Relaxed crystal structures

ZnIn2SnAs4 (I-4), relaxed in r2SCAN+rVV10:
{"group": "I-4", "cell": {"a": 5.97, "c": 11.898}, "sites": [["In", "2a", 0, 0, 0], ["Zn", "2c", 0, 0.5, 0.25], ["Sn", "2b", 0, 0, 0.5], ["In", "2d", 0, 0.5, 0.75], ["As", "8g", 0.2644, 0.239, 0.869]]}

AgMn2InSe4 (I-4), relaxed in r2SCAN+rVV10:
{"group": "I-4", "cell": {"a": 5.917, "c": 11.862}, "sites": [["Mn", "2a", 0, 0, 0], ["Ag", "2c", 0, 0.5, 0.25], ["In", "2b", 0, 0, 0.5], ["Mn", "2d", 0, 0.5, 0.75], ["Se", "8g", 0.2355, 0.2532, 0.8757]]}

AgCd2InS4 (I-4), relaxed in r2SCAN+rVV10:
{"group": "I-4", "cell": {"a": 5.8, "c": 11.71}, "sites": [["Cd", "2a", 0, 0, 0], ["Ag", "2c", 0, 0.5, 0.25], ["In", "2b", 0, 0, 0.5], ["Cd", "2d", 0, 0.5, 0.75], ["S", "8g", 0.2546, 0.2555, 0.8768]]}

AgHgCdInS4 (I-4), relaxed in r2SCAN+rVV10:
{"group": "I-4", "cell": {"a": 5.868, "c": 11.512}, "sites": [["Ag", "2a", 0, 0, 0], ["Hg", "2c", 0, 0.5, 0.25], ["In", "2b", 0, 0, 0.5], ["Cd", "2d", 0, 0.5, 0.75], ["S", "8g", 0.2531, 0.2568, 0.878]]}

CuHgCdInS4 (I-4), relaxed in r2SCAN+rVV10:
{"group": "I-4", "cell": {"a": 5.644, "c": 11.564}, "sites": [["Cu", "2a", 0, 0, 0], ["Hg", "2c", 0, 0.5, 0.25], ["In", "2b", 0, 0, 0.5], ["Cd", "2d", 0, 0.5, 0.75], ["S", "8g", 0.2338, 0.2379, 0.886]]}

CuHgCdInS4 (I-4), relaxed in r2SCAN+rVV10:
{"group": "I-4", "cell": {"a": 5.706, "c": 11.314}, "sites": [["Hg", "2a", 0, 0, 0], ["Cu", "2c", 0, 0.5, 0.25], ["In", "2b", 0, 0, 0.5], ["Cd", "2d", 0, 0.5, 0.75], ["S", "8g", 0.275, 0.2381, 0.867]]}

AgHgCdInS4 (I-4), relaxed in r2SCAN+rVV10:
{"group": "I-4", "cell": {"a": 5.81, "c": 11.731}, "sites": [["Hg", "2a", 0, 0, 0], ["Ag", "2c", 0, 0.5, 0.25], ["In", "2b", 0, 0, 0.5], ["Cd", "2d", 0, 0.5, 0.75], ["S", "8g", 0.2567, 0.2567, 0.8758]]}

AgHgCdInS4 (Pc), relaxed in r2SCAN+rVV10:
{"group": "Pn", "cell": {"a": 8.272, "b": 7.108, "c": 6.747, "beta": 89.96}, "sites": [["Hg", "2a", 0.25, 0.3323, 0], ["Cd", "2a", 0.7463, 0.3318, -0.0009], ["Ag", "2a", -0.0032, 0.8399, -0.0011], ["In", "2a", 0.4973, 0.8283, -0.0028], ["S", "2a", 0.2447, 0.3306, 0.3792], ["S", "2a", 0.7499, 0.3275, 0.3753], ["S", "2a", -0.0006, 0.844, 0.3751], ["S", "2a", 0.4965, 0.8267, 0.3636]]}
